Relaxed surfaces of Fe13Ge2 (C2/m)

Miller indices refer to the conventional cell with roughly a = 8.6 Å, b = 4.1 Å, c = 10.3 Å, beta = 98.0°. A slab's termination, or an adsorbate's site, needn't be the most stable one. Unless it was free, the lattice is the bulk crystal's, which may come from another functional.

A (010) slab (78 Fe and 12 Ge atoms, net moment 206.8 μB), relaxed in r2SCAN:
90
Lattice="8.6024 0 0 -1.3892 10.2094 0 0 0 24.3076" pbc="T T F"
Ge 7.673 2.792 6.934
Ge -0.46 7.417 6.934
Fe 0 0 7.08
Fe 6.206 0.726 7.135
Fe 3.813 1.301 7.055
Fe 1.48 2.065 7.131
Fe 5.215 3.362 7.129
Fe 2.872 4.117 7.057
Fe 0.541 4.841 7.121
Fe 6.673 5.369 7.121
Fe 4.342 6.092 7.057
Fe 1.999 6.847 7.129
Fe 5.734 8.145 7.131
Fe 3.4 8.908 7.055
Fe 1.007 9.484 7.135
Fe 4.301 0 9.1
Fe 1.91 0.676 9.097
Fe 8.145 1.347 9.069
Fe 5.784 2.043 9.124
Ge 3.366 2.722 9.126
Fe 0.934 3.414 9.094
Fe 7.176 4.102 9.097
Fe 4.81 4.782 9.106
Fe 2.404 5.427 9.106
Fe 0.037 6.107 9.097
Fe 6.279 6.796 9.094
Ge 3.848 7.487 9.126
Fe 1.429 8.166 9.124
Fe -0.932 8.862 9.069
Fe 5.304 9.533 9.097
Fe 0 0 11.117
Fe 6.208 0.673 11.144
Fe 1.494 2.039 11.133
Ge 7.676 2.725 11.115
Fe 2.869 4.109 11.143
Fe 0.513 4.8 11.136
Fe 6.7 5.409 11.136
Fe 4.344 6.1 11.143
Ge -0.463 7.484 11.115
Fe 5.719 8.171 11.133
Fe 1.005 9.536 11.144
Fe 3.846 1.328 11.151
Fe 5.232 3.402 11.153
Fe 1.981 6.807 11.153
Fe 3.368 8.881 11.151
Fe 4.301 0 13.19
Fe 1.907 0.673 13.164
Fe 8.147 1.328 13.157
Fe 5.795 2.039 13.175
Ge 3.375 2.725 13.193
Fe 0.931 3.402 13.155
Fe 7.17 4.109 13.164
Fe 4.814 4.8 13.172
Fe 2.399 5.409 13.172
Fe 0.043 6.1 13.164
Fe 6.282 6.807 13.155
Ge 3.838 7.484 13.193
Fe 1.418 8.171 13.175
Fe -0.934 8.881 13.157
Fe 5.306 9.536 13.164
Fe 0 0 15.207
Fe 6.211 0.676 15.211
Fe 3.844 1.347 15.239
Fe 1.483 2.043 15.184
Ge 7.667 2.722 15.182
Fe 5.235 3.414 15.214
Fe 2.875 4.102 15.211
Fe 0.508 4.782 15.202
Fe 6.705 5.427 15.202
Fe 4.339 6.107 15.211
Fe 1.978 6.796 15.214
Ge -0.454 7.487 15.182
Fe 5.73 8.166 15.184
Fe 3.369 8.862 15.239
Fe 1.002 9.533 15.211
Fe 4.301 0 17.227
Fe 1.905 0.726 17.173
Fe 5.781 2.065 17.177
Fe 0.913 3.362 17.179
Fe 4.842 4.841 17.186
Fe 2.371 5.369 17.186
Fe 6.3 6.847 17.179
Fe 1.432 8.145 17.177
Fe 5.309 9.484 17.173
Fe 8.114 1.301 17.253
Fe 7.173 4.117 17.25
Fe 0.04 6.092 17.25
Fe -0.901 8.908 17.253
Ge 3.372 2.792 17.374
Ge 3.841 7.417 17.374

A (114) slab (78 Fe and 12 Ge atoms, net moment 206.6 μB), relaxed in r2SCAN:
90
Lattice="4.7577 0 0 0.9397 18.3944 0 0 0 24.4016" pbc="T T F"
Ge 2.59 1.237 6.994
Ge 4.373 11.023 6.993
Fe 1.323 7.319 7.099
Fe 3.985 8.566 7.075
Fe 4.78 13.491 7.131
Fe 5.236 15.903 7.083
Fe 3.153 17.172 7.081
Fe 0.382 2.465 7.152
Fe 3.001 3.705 7.151
Fe 0.839 4.876 7.151
Fe 3.494 6.144 7.16
Fe 1.806 9.748 7.164
Fe 2.185 12.298 7.154
Fe 2.659 14.741 7.151
Fe 0.964 18.344 7.184
Fe 4.317 4.281 9.143
Fe 2.19 5.499 9.113
Fe 5.199 9.204 9.123
Fe 3.062 10.436 9.146
Fe 3.488 12.863 9.103
Fe 1.357 14.096 9.107
Fe 3.989 15.312 9.14
Fe 4.357 17.791 9.132
Fe 1.29 0.637 9.157
Fe 3.894 1.828 9.156
Fe 1.728 3.063 9.156
Fe 4.827 6.725 9.15
Ge 2.647 7.971 9.17
Fe 0.912 11.65 9.151
Ge 1.804 16.569 9.158
Fe 0.006 0.002 11.189
Fe 2.594 1.229 11.18
Fe 0.456 2.432 11.174
Fe 3.086 3.66 11.204
Ge 0.896 4.899 11.184
Fe 3.45 6.146 11.176
Fe 1.313 7.376 11.205
Fe 3.946 8.601 11.218
Fe 1.758 9.802 11.154
Fe 4.379 11.023 11.15
Fe 2.241 12.251 11.175
Ge 4.799 13.493 11.157
Fe 2.61 14.736 11.164
Fe 5.239 15.962 11.203
Fe 3.112 17.174 11.204
Fe 1.349 0.6 13.237
Ge 3.918 1.843 13.244
Fe 1.718 3.085 13.226
Fe 2.201 5.534 13.247
Fe 4.771 6.735 13.183
Fe 2.646 7.96 13.197
Fe 0.509 9.19 13.226
Ge 3.063 10.437 13.217
Fe 0.873 11.676 13.198
Fe 3.503 12.904 13.228
Fe 1.365 14.107 13.222
Fe 3.953 15.334 13.212
Fe 1.787 16.556 13.197
Fe 4.417 17.769 13.199
Fe 4.338 4.313 13.251
Ge 1.312 7.364 15.232
Fe 2.231 12.273 15.246
Fe 4.823 13.508 15.245
Fe 2.669 14.699 15.244
Ge 3.095 17.161 15.244
Fe 4.728 0.024 15.262
Fe 2.602 1.24 15.295
Fe 0.471 2.473 15.298
Fe 3.047 3.686 15.251
Fe 0.897 4.9 15.256
Fe 3.518 6.132 15.278
Fe 3.89 8.611 15.251
Fe 1.77 9.837 15.289
Fe 4.4 11.055 15.259
Fe 5.299 15.939 15.27
Fe 1.774 3.038 17.248
Fe 2.153 5.588 17.237
Fe 5.223 9.192 17.241
Fe 3.577 12.871 17.249
Fe 3.935 15.386 17.218
Fe 1.3 0.595 17.251
Fe 3.937 1.845 17.271
Fe 4.732 6.77 17.327
Fe 2.637 8.017 17.303
Fe 3.12 10.46 17.251
Fe 0.958 11.631 17.251
Fe 1.745 16.558 17.321
Fe 4.42 17.827 17.319
Ge 4.344 4.313 17.408
Ge 1.369 14.099 17.407

A (001) slab (26 Fe and 4 Ge atoms, net moment 68.1 μB), relaxed in r2SCAN with the first 16 atoms held:
30
Lattice="4.067 0 0 -2.0335 4.3012 0 0 0 33.8724" pbc="T T F"
Ge 2.034 3.371 11.84
Fe 2.034 0.931 12.516
Fe 0 2.872 13.222
Fe 0 0.514 13.906
Fe 2.034 2.398 14.526
Fe 2.034 0.04 15.211
Fe 0 1.981 15.917
Ge 2.034 3.842 16.593
Fe 2.034 1.419 17.279
Fe 0 3.368 17.989
Fe 0 1.007 18.647
Fe 2.034 2.912 19.321
Fe 2.034 0.516 19.995
Fe 0 2.456 20.653
Fe 0 0.104 21.363
Ge 2.034 1.982 22.049
Fe 2.034 3.1 7.161
Fe 2.034 0.574 7.786
Fe 0 2.407 8.372
Fe 0 0.02 9.152
Fe 2.034 1.91 9.767
Fe 0 3.845 10.452
Fe 0 1.502 11.164
Fe 0 3.835 22.72
Fe 0 1.486 23.424
Fe 2.034 3.442 24.108
Fe 2.034 1.009 24.718
Fe 0 2.982 25.454
Fe 0 0.586 26.077
Ge 2.034 2.436 26.673

A (31-3) slab (78 Fe and 12 Ge atoms, net moment 207.5 μB), relaxed in r2SCAN:
90
Lattice="7.4644 0 0 -3.3079 11.7892 0 0 0 24.3591" pbc="T T F"
Ge 3.649 3.149 6.992
Ge 0.543 8.604 6.978
Fe 5.534 1.496 7.146
Fe 6.302 3.895 7.071
Fe 1.716 4.731 7.091
Fe 4.411 5.559 7.137
Fe -0.261 6.193 7.148
Fe 2.49 7.052 7.121
Fe -2.208 7.869 7.139
Fe 3.297 9.419 7.057
Fe -1.324 10.275 7.123
Fe 2.784 0.787 7.151
Fe 0.807 2.356 7.156
Fe 1.347 11.01 7.163
Fe -3.299 11.767 7.168
Fe 1.381 0.407 9.143
Fe 4.146 1.171 9.149
Fe 6.899 1.954 9.119
Fe 2.232 2.731 9.144
Fe 3.009 5.083 9.101
Fe 5.798 5.905 9.096
Fe 1.112 6.701 9.117
Fe 3.861 7.444 9.108
Fe -0.811 8.232 9.142
Fe 1.949 9.043 9.138
Fe -0.034 10.583 9.128
Fe 2.75 11.392 9.112
Fe 4.993 3.547 9.157
Ge 0.29 4.323 9.155
Ge 4.71 9.813 9.171
Fe -0.31 6.26 11.129
Fe 2.474 7.079 11.131
Fe 4.115 11.757 11.135
Fe 2.744 0.796 11.151
Fe 5.527 1.571 11.175
Fe 0.814 2.349 11.164
Fe 3.575 3.121 11.158
Fe 6.352 3.9 11.191
Fe 1.677 4.726 11.197
Ge 4.423 5.504 11.163
Fe -2.212 7.883 11.153
Fe 0.536 8.598 11.166
Fe 3.312 9.402 11.192
Fe -1.362 10.226 11.211
Ge 1.372 10.985 11.172
Fe 3.827 7.423 13.148
Ge 1.35 0.356 13.197
Fe 4.096 1.134 13.162
Fe 6.886 1.96 13.168
Fe 2.198 2.738 13.201
Fe 4.959 3.511 13.195
Fe 0.247 4.289 13.184
Fe 3.03 5.063 13.208
Fe -1.65 5.891 13.224
Ge 1.094 6.664 13.187
Fe -0.846 8.247 13.168
Fe 1.93 9.051 13.194
Fe 4.678 9.766 13.206
Fe -0.008 10.57 13.228
Fe 2.775 11.389 13.23
Ge 5.484 1.537 15.204
Fe 0.78 2.313 15.202
Fe 3.542 3.129 15.215
Fe 6.339 3.906 15.24
Fe 1.628 4.688 15.21
Fe 4.393 5.452 15.216
Fe -0.284 6.257 15.247
Fe 2.499 7.065 15.231
Ge 5.22 7.835 15.188
Fe 0.516 8.606 15.221
Fe 3.276 9.416 15.217
Fe 1.354 10.948 15.242
Fe 2.764 0.776 15.258
Fe -1.396 10.204 15.252
Fe 4.132 11.744 15.263
Fe 1.363 0.3 17.222
Fe 4.967 3.503 17.203
Fe 0.239 4.364 17.213
Fe 2.99 5.073 17.208
Fe 5.765 5.882 17.191
Fe 1.118 6.638 17.196
Fe 3.789 7.374 17.236
Fe 4.674 9.78 17.22
Fe -0.025 10.596 17.238
Fe 2.726 11.456 17.211
Fe 4.057 1.128 17.269
Fe -0.528 1.965 17.288
Fe -0.831 8.23 17.302
Ge 2.124 2.71 17.367
Ge 1.923 9.044 17.381

A (401) slab (78 Fe and 12 Ge atoms, net moment 205.7 μB), relaxed in r2SCAN:
90
Lattice="4.067 0 0 -2.0335 21.6113 0 0 0 24.3947" pbc="T T F"
Ge 2.034 1.463 7.001
Ge 0 17.341 7.022
Fe 2.034 4.258 7.126
Fe 0 5.692 7.124
Fe 0 8.662 7.1
Fe 2.034 10.103 7.111
Fe 0 11.518 7.103
Fe 0 14.508 7.08
Fe 0 20.199 7.134
Fe 0 0.018 7.233
Fe 0 2.881 7.196
Fe 2.034 7.192 7.199
Fe 2.034 13.005 7.173
Fe 2.034 15.914 7.175
Fe 2.034 18.787 7.229
Fe 0 4.337 9.129
Fe 2.034 5.722 9.131
Fe 2.034 8.686 9.12
Fe 0 10.088 9.127
Fe 2.034 11.517 9.107
Fe 2.034 14.469 9.123
Fe 2.034 17.293 9.146
Fe 2.034 0.003 9.167
Fe 0 1.435 9.152
Fe 2.034 2.891 9.187
Ge 0 7.21 9.199
Ge 0 13.01 9.161
Fe 0 15.852 9.168
Fe 0 18.763 9.193
Fe 2.034 20.186 9.158
Fe 2.034 7.184 11.128
Fe 2.034 12.95 11.111
Fe 2.034 1.402 11.18
Ge 0 2.889 11.192
Fe 2.034 4.344 11.195
Fe 0 5.729 11.212
Fe 0 8.666 11.223
Fe 2.034 10.092 11.151
Fe 0 11.521 11.178
Fe 0 14.43 11.217
Fe 2.034 15.866 11.16
Fe 0 17.26 11.176
Ge 2.034 18.746 11.214
Fe 0 20.204 11.205
Fe -2.034 21.607 11.213
Fe 0 1.418 13.243
Fe 2.034 2.844 13.172
Fe 2.034 5.782 13.183
Fe 0 7.166 13.199
Ge 2.034 8.621 13.202
Fe 0 10.108 13.214
Fe 2.034 11.514 13.182
Fe 0 12.917 13.19
Ge 2.034 14.375 13.18
Fe 0 15.861 13.219
Fe 2.034 17.255 13.235
Fe 0 18.692 13.178
Fe 0 21.6 13.216
Fe 0 4.327 13.267
Fe 2.034 20.172 13.283
Ge 2.034 4.3 15.196
Fe 0 8.619 15.207
Fe 2.034 10.076 15.243
Fe 0 11.507 15.227
Fe 2.034 12.935 15.237
Fe 0 14.358 15.202
Fe 2.034 15.828 15.249
Fe 0 17.269 15.227
Ge 0 20.112 15.234
Fe 2.034 1.422 15.268
Fe 0 2.824 15.275
Fe 0 5.789 15.263
Fe 2.034 7.173 15.265
Fe 2.034 18.653 15.272
Fe 2.034 21.604 15.288
Fe 0 4.318 17.196
Fe 2.034 8.629 17.199
Fe 2.034 11.492 17.162
Fe 2.034 14.335 17.166
Fe 2.034 17.207 17.22
Fe 2.034 20.117 17.222
Fe 0 1.407 17.284
Fe 2.034 2.849 17.295
Fe 2.034 5.818 17.271
Fe 0 7.252 17.269
Fe 0 12.923 17.261
Fe 0 18.614 17.314
Fe 0 21.604 17.291
Ge 0 10.047 17.394
Ge 0 15.78 17.373

A (112) slab (52 Fe and 8 Ge atoms, net moment 138.7 μB), relaxed in r2SCAN with the first 22 atoms held:
60
Lattice="4.7577 0 0 2.2207 12.938 0 0 0 25.5282" pbc="T T F"
Fe 4.783 8.38 10.758
Fe 4.731 1.312 10.926
Fe 2.152 7.202 11.115
Ge 2.179 0.138 11.333
Ge 4.343 6.024 11.511
Fe 6.59 11.899 11.729
Fe 1.791 4.85 11.918
Fe 3.959 10.721 12.087
Fe 3.925 3.673 12.281
Fe 6.093 9.582 12.479
Fe 1.299 2.514 12.655
Fe 3.502 8.421 12.873
Fe 3.484 1.39 13.09
Fe 5.668 7.26 13.267
Fe 0.858 0.231 13.465
Fe 3.044 6.121 13.659
Fe 5.213 11.992 13.827
Fe 5.171 4.943 14.016
Ge 2.661 10.818 14.235
Ge 2.604 3.766 14.412
Fe 4.852 9.64 14.63
Fe 4.81 2.592 14.82
Fe 6.813 12.936 7.213
Fe 2.024 5.95 7.403
Fe 4.311 11.844 7.562
Fe 4.264 4.834 7.738
Fe 6.482 10.668 7.888
Fe 1.734 3.651 8.078
Fe 3.876 9.505 8.245
Ge 3.925 2.371 8.289
Ge 6.081 8.282 8.507
Fe 1.34 1.213 8.799
Fe 3.516 7.117 8.998
Fe 3.462 0.069 9.214
Fe 5.638 5.968 9.4
Fe 3.061 11.843 9.591
Fe 3.022 4.788 9.771
Fe 5.231 10.691 9.995
Fe 5.207 3.636 10.176
Fe 2.635 9.509 10.361
Fe 2.603 2.487 10.533
Fe 2.21 8.462 15.017
Fe 2.185 1.428 15.204
Fe 4.362 7.337 15.381
Fe 4.328 0.26 15.556
Fe 1.753 6.128 15.751
Fe 3.973 12.067 15.978
Fe 3.928 4.989 16.139
Fe 6.112 10.879 16.342
Fe 1.258 3.829 16.631
Fe 3.477 9.735 16.75
Fe 3.45 2.706 16.93
Ge 5.651 8.579 17.268
Ge 0.86 1.505 17.421
Fe 3.081 7.326 17.469
Fe 3.056 0.252 17.659
Fe 5.258 6.134 17.791
Fe 2.721 12.007 18.011
Fe 2.768 5.013 18.15
Fe 4.974 10.907 18.347

A (20-3) slab (52 Fe and 8 Ge atoms, net moment 140.2 μB), relaxed in r2SCAN with the first 24 atoms held:
60
Lattice="4.067 0 0 2.0335 15.3888 0 0 0 25.6831" pbc="T T F"
Fe 4.067 3.262 10.685
Fe 4.067 14.338 10.83
Ge 2.034 10.066 11.027
Fe 4.067 5.734 11.222
Ge 2.034 1.401 11.418
Fe 2.034 12.518 11.615
Fe 4.067 8.205 11.759
Fe 2.034 3.861 11.982
Fe 2.034 14.949 12.147
Fe 4.067 10.61 12.392
Fe 2.034 6.277 12.521
Fe 4.067 1.973 12.777
Fe 4.067 13.028 12.906
Fe 2.034 8.689 13.151
Fe 4.067 4.388 13.317
Fe 2.034 0.044 13.539
Fe 2.034 11.12 13.683
Ge 4.067 6.848 13.881
Fe 2.034 2.516 14.076
Ge 2.034 13.572 14.271
Fe 4.067 9.3 14.469
Fe 2.034 4.987 14.613
Fe 4.067 0.643 14.835
Fe 4.067 11.731 15.001
Fe 4.067 8.36 7.148
Fe 2.034 15.033 7.548
Fe 4.067 10.729 7.657
Fe 2.034 6.501 7.891
Fe 4.067 2.03 8.005
Ge 4.067 13.26 8.131
Fe 2.034 8.976 8.348
Ge 4.067 4.58 8.539
Fe 2.034 0.368 8.714
Fe 2.034 11.487 8.849
Fe 4.067 7.054 9.117
Fe 2.034 2.845 9.22
Fe 2.034 13.845 9.561
Fe 4.067 9.503 9.67
Fe 2.034 5.214 9.935
Fe 4.067 0.871 10.056
Fe 4.067 11.915 10.285
Fe 2.034 7.607 10.464
Fe 2.034 7.381 15.254
Fe 4.067 3.059 15.401
Fe 4.067 14.133 15.626
Fe 2.034 9.785 15.754
Fe 4.067 5.501 15.982
Fe 2.034 1.168 16.165
Fe 2.034 12.147 16.452
Fe 4.067 7.952 16.557
Ge 2.034 3.575 16.819
Fe 2.034 14.656 16.95
Ge 4.067 10.413 17.16
Fe 4.067 1.697 17.434
Fe 2.034 6.075 17.361
Fe 4.067 12.932 17.646
Fe 2.034 8.525 17.801
Fe 4.067 4.392 18.013
Fe 4.067 15.293 18.159
Fe 4.067 6.731 18.566

A (20-1) slab (39 Fe and 6 Ge atoms, net moment 104.1 μB), relaxed in r2SCAN:
45
Lattice="4.067 0 0 2.0335 10.6166 0 0 0 25.7063" pbc="T T F"
Fe 4.067 0.022 7.17
Fe 2.034 3.461 7.187
Ge 4.067 7.083 7.158
Fe 4.067 4.713 7.871
Fe 2.034 8.279 7.871
Fe 2.034 1.148 7.962
Fe 4.067 2.375 8.62
Fe 2.034 5.9 8.562
Fe 4.067 9.397 8.611
Fe 2.034 3.57 9.523
Fe 2.034 10.609 9.51
Fe 4.067 7.051 9.612
Fe 4.067 4.694 10.325
Fe 2.034 8.266 10.333
Ge 2.034 1.195 10.465
Fe 4.067 2.39 11.212
Ge 2.034 5.889 11.189
Fe 4.067 9.417 11.194
Fe 4.067 0.018 11.984
Fe 2.034 3.501 12.038
Fe 4.067 7.103 12.066
Fe 4.067 4.732 12.777
Fe 2.034 1.166 12.93
Fe 2.034 8.257 12.853
Fe 4.067 9.411 13.641
Fe 4.067 2.396 13.669
Fe 2.034 5.879 13.722
Ge 4.067 0.008 14.517
Fe 2.034 3.508 14.495
Fe 4.067 7.097 14.512
Ge 4.067 4.702 15.241
Fe 2.034 1.203 15.381
Fe 2.034 8.248 15.374
Fe 4.067 9.463 16.094
Fe 4.067 2.327 16.183
Fe 2.034 5.905 16.196
Fe 2.034 3.523 17.087
Fe 4.067 7.117 17.095
Fe 2.034 10.614 17.144
Fe 4.067 4.749 17.745
Fe 2.034 1.185 17.835
Fe 2.034 8.235 17.836
Fe 4.067 2.437 18.519
Fe 2.034 5.875 18.536
Ge 4.067 9.431 18.548

A (110) slab (78 Fe and 12 Ge atoms, net moment 209.2 μB), relaxed in r2SCAN:
90
Lattice="4.7577 0 0 2.2459 20.4533 0 0 0 25.1518" pbc="T T F"
Fe 6.868 20.271 7.203
Ge 4.346 7.365 7.411
Ge 3.06 17.731 7.406
Fe 5.118 4.732 7.688
Fe 3.848 15.022 7.67
Fe 1.199 1.971 7.857
Fe 4.705 12.252 7.87
Fe 5.557 9.523 8.06
Fe 4.395 19.769 8.093
Fe 1.843 6.736 8.277
Fe 5.309 16.996 8.261
Fe 2.604 3.99 8.493
Fe 6.081 14.26 8.477
Fe 3.478 1.298 8.737
Fe 2.197 11.49 8.702
Fe 3.044 8.843 8.918
Fe 6.514 19.003 9.081
Fe 3.92 5.945 9.313
Fe 2.647 16.217 9.291
Fe 4.75 3.265 9.538
Fe 3.459 13.509 9.5
Fe 4.355 10.783 9.726
Fe 0.837 0.531 9.772
Fe 5.196 8.027 9.947
Fe 3.935 18.247 10.006
Fe 1.323 5.244 10.235
Fe 4.803 15.487 10.229
Ge 5.682 12.773 10.527
Ge 2.197 2.507 10.551
Fe 1.772 10.034 10.687
Fe 5.255 20.263 10.765
Ge 2.629 7.286 10.947
Ge 6.122 17.497 11.011
Fe 2.217 14.802 11.242
Fe 3.484 4.548 11.259
Fe 4.37 1.776 11.539
Fe 3.106 12.015 11.488
Fe 3.936 9.291 11.688
Fe 2.671 19.517 11.753
Fe 4.817 6.538 11.954
Fe 3.565 16.764 11.985
Fe 0.862 3.816 12.219
Fe 4.35 14.055 12.195
Fe 5.236 11.237 12.446
Fe 1.733 1.014 12.507
Fe 1.312 8.573 12.645
Fe 4.812 18.803 12.706
Fe 2.183 5.771 12.933
Fe 5.698 15.984 12.957
Fe 2.985 3.048 13.198
Fe 1.726 13.276 13.166
Fe 2.619 10.522 13.399
Fe 3.866 0.295 13.464
Fe 3.432 7.81 13.613
Fe 2.185 18.024 13.664
Fe 4.318 5.039 13.893
Fe 3.073 15.238 13.91
Ge 3.926 12.543 14.14
Ge 0.416 2.301 14.205
Fe 4.793 9.776 14.386
Fe 3.518 20.005 14.465
Ge 0.848 7.079 14.6
Ge 4.366 17.267 14.625
Fe 1.722 4.342 14.917
Fe 5.245 14.552 14.923
Fe 1.355 11.793 15.146
Fe 2.606 1.559 15.205
Fe 2.207 9.055 15.38
Fe 5.693 19.256 15.426
Fe 3.052 6.321 15.614
Fe 1.832 16.531 15.652
Fe 3.882 3.641 15.839
Fe 2.643 13.823 15.861
Fe 3.534 11.036 16.071
Fe 4.758 0.743 16.234
Fe 4.324 8.288 16.415
Fe 3.093 18.55 16.45
Fe 5.198 5.596 16.659
Fe 3.967 15.779 16.674
Fe 1.202 2.85 16.875
Fe 4.739 13.044 16.891
Fe 2.246 0.063 17.092
Fe 5.653 10.27 17.059
Fe 1.845 7.615 17.294
Fe 5.343 17.788 17.282
Fe 2.684 4.854 17.464
Fe 6.2 15.018 17.482
Ge 3.456 2.221 17.741
Ge 2.23 12.309 17.746
Fe 3.18 9.768 17.949

A (100) slab (39 Fe and 6 Ge atoms, net moment 103.4 μB), relaxed in r2SCAN with the first 17 atoms held:
45
Lattice="4.067 0 0 0 10.3035 0 0 0 26.6439" pbc="T T F"
Ge 0 7.475 11.05
Fe 2.034 8.922 11.332
Fe 0 0 11.604
Fe 2.034 1.381 11.876
Ge 0 2.828 12.157
Fe 2.034 4.265 12.466
Fe 0 5.622 12.76
Fe 2.034 7.056 12.986
Fe 0 8.482 13.358
Fe 2.034 9.892 13.582
Fe 0 0.991 13.887
Fe 2.034 2.402 14.111
Fe 0 3.827 14.484
Fe 2.034 5.262 14.71
Fe 0 6.618 15.004
Ge 2.034 8.055 15.312
Fe 0 9.502 15.594
Fe 0 8.314 7.262
Fe 2.034 9.799 7.383
Fe 0 0.809 7.717
Ge 2.034 2.265 7.803
Fe 0 3.643 8.229
Fe 2.034 4.995 8.441
Fe 0 6.36 8.764
Fe 2.034 7.849 8.96
Fe 0 9.3 9.333
Fe 2.034 0.41 9.636
Fe 0 1.823 9.871
Fe 2.034 3.242 10.205
Fe 0 4.66 10.439
Fe 2.034 6.027 10.706
Fe 2.034 0.585 15.893
Fe 0 1.955 16.163
Ge 2.034 3.406 16.387
Fe 0 4.85 16.727
Fe 2.034 6.226 17.03
Fe 0 7.637 17.204
Fe 2.034 9.108 17.695
Fe 0 0.221 17.879
Fe 2.034 1.595 18.18
Fe 0 3.027 18.351
Fe 2.034 4.461 18.714
Fe 0 5.868 18.954
Fe 2.034 7.177 19.255
Ge 0 8.61 19.444

A (201) slab (39 Fe and 6 Ge atoms, net moment 103.8 μB), relaxed in r2SCAN with the first 17 atoms held:
45
Lattice="4.067 0 0 -2.0335 11.6881 0 0 0 25.2384" pbc="T T F"
Fe 0 4.614 10.654
Fe 2.034 3.15 10.827
Fe 0 1.755 11.133
Fe 2.034 0.339 11.36
Fe 2.034 10.632 11.666
Fe 0 9.168 11.839
Fe 2.034 7.75 12.152
Fe 0 6.38 12.372
Ge 2.034 4.93 12.609
Fe 0 3.479 12.875
Fe 2.034 2.094 13.125
Fe 0 0.709 13.376
Ge 0 10.947 13.641
Fe 2.034 9.496 13.878
Fe 0 8.126 14.099
Fe 2.034 6.708 14.411
Fe 0 5.244 14.584
Fe 0 0.947 7.279
Fe 0 11.251 7.398
Fe 2.034 9.908 7.605
Fe 0 8.485 7.966
Fe 2.034 7.039 8.117
Fe 0 5.641 8.393
Fe 2.034 4.31 8.655
Ge 0 2.912 8.828
Fe 2.034 1.398 9.002
Fe 2.034 11.642 9.396
Fe 0 10.278 9.623
Ge 2.034 8.856 9.921
Fe 0 7.394 10.124
Fe 2.034 6.028 10.338
Fe 2.034 3.848 14.878
Fe 0 2.436 15.11
Fe 2.034 1.045 15.385
Fe 2.034 11.288 15.591
Fe 0 9.883 15.872
Fe 2.034 8.476 16.267
Ge 0 6.96 16.406
Fe 2.034 5.519 16.557
Fe 0 4.166 16.854
Fe 2.034 2.766 17.04
Ge 0 1.403 17.499
Fe 0 11.655 17.553
Fe 2.034 10.371 17.848
Fe 0 8.962 17.968

A (111) slab (52 Fe and 8 Ge atoms, net moment 138.4 μB), relaxed in r2SCAN with the first 24 atoms held:
60
Lattice="4.7577 0 0 0.4824 11.0666 0 0 0 28.3622" pbc="T T F"
Fe 3.477 0.595 11.808
Fe 0.465 4.339 11.83
Fe 2.152 8.011 11.793
Fe 2.597 3.318 12.496
Ge 4.343 6.978 12.483
Fe 1.335 10.665 12.484
Fe 4.731 2.277 13.154
Fe 1.791 5.952 13.184
Fe 3.502 9.648 13.169
Fe 3.925 4.911 13.843
Ge 2.179 1.251 13.855
Fe 0.911 8.631 13.854
Fe 4.369 0.218 14.546
Fe 1.299 3.89 14.508
Fe 3.044 7.634 14.531
Fe 3.484 2.92 15.222
Fe 0.414 6.592 15.185
Fe 2.221 10.242 15.2
Fe 0.858 1.899 15.888
Ge 2.604 5.559 15.875
Fe 4.355 9.246 15.876
Fe 2.992 0.858 16.546
Fe 4.81 4.533 16.576
Fe 1.763 8.229 16.561
Fe 3.761 0.513 7.21
Fe 2.943 3.068 7.824
Fe 1.734 10.585 7.849
Fe 0.453 2.094 8.381
Fe 2.103 5.682 8.503
Fe 3.944 9.506 8.458
Ge 1.381 8.3 8.933
Fe 2.57 1.065 9.126
Fe 4.348 4.74 9.055
Fe 3.554 7.337 9.746
Fe 4.755 0.065 9.807
Fe 1.717 3.699 9.784
Fe 0.918 6.338 10.44
Ge 3.925 2.669 10.504
Fe 2.634 10.035 10.458
Fe 3.051 5.31 11.109
Fe 4.792 9.036 11.083
Fe 1.343 1.64 11.184
Fe 3.93 7.209 17.238
Ge 0.921 10.888 17.222
Fe 2.178 3.507 17.284
Fe 4.342 2.492 17.916
Fe 1.296 6.198 17.93
Fe 3.103 9.856 17.929
Fe 1.768 1.45 18.597
Fe 3.423 5.208 18.627
Fe 0.499 8.816 18.561
Fe 3.935 0.436 19.241
Fe 2.621 7.793 19.248
Ge 0.84 4.24 19.438
Fe 3.043 3.002 19.935
Fe 4.868 6.892 19.865
Fe 1.749 10.431 19.963
Fe 0.547 1.964 20.568
Ge 3.997 9.438 20.56
Fe 2.788 0.925 21.16

A (10-1) slab (39 Fe and 6 Ge atoms, net moment 105.7 μB), relaxed in r2SCAN:
45
Lattice="4.067 0 0 0 12.5005 0 0 0 23.5728" pbc="T T F"
Fe 0 6.577 7.053
Ge 0 1.576 7.162
Fe 0 4.104 7.17
Fe 0 9.043 7.168
Fe 0 11.56 7.189
Fe 2.034 0.119 8.171
Fe 2.034 2.644 8.21
Fe 2.034 5.089 8.176
Fe 2.034 7.552 8.224
Fe 2.034 10.064 8.214
Fe 0 3.314 9.424
Fe 0 8.371 9.435
Fe 0 10.841 9.417
Fe 0 0.826 9.514
Ge 0 5.822 9.488
Fe 2.034 1.733 10.606
Fe 2.034 4.236 10.553
Fe 2.034 6.719 10.637
Fe 2.034 9.182 10.622
Ge 2.034 11.703 10.633
Fe 0 0.051 11.819
Fe 0 2.521 11.754
Fe 0 5.003 11.821
Fe 0 7.537 11.786
Fe 0 10.07 11.751
Ge 2.034 3.37 12.94
Fe 2.034 8.354 12.935
Fe 2.034 0.84 12.967
Fe 2.034 5.891 12.951
Fe 2.034 10.837 13.02
Fe 0 1.746 14.059
Fe 0 6.702 14.137
Ge 0 9.252 14.085
Fe 0 11.76 14.149
Fe 0 4.232 14.156
Fe 2.034 7.521 15.349
Fe 2.034 2.453 15.402
Fe 2.034 5.009 15.358
Fe 2.034 9.984 15.397
Fe 2.034 12.43 15.363
Ge 0 0.997 16.411
Fe 0 3.513 16.384
Fe 0 6.03 16.405
Fe 0 10.97 16.402
Fe 0 8.496 16.52
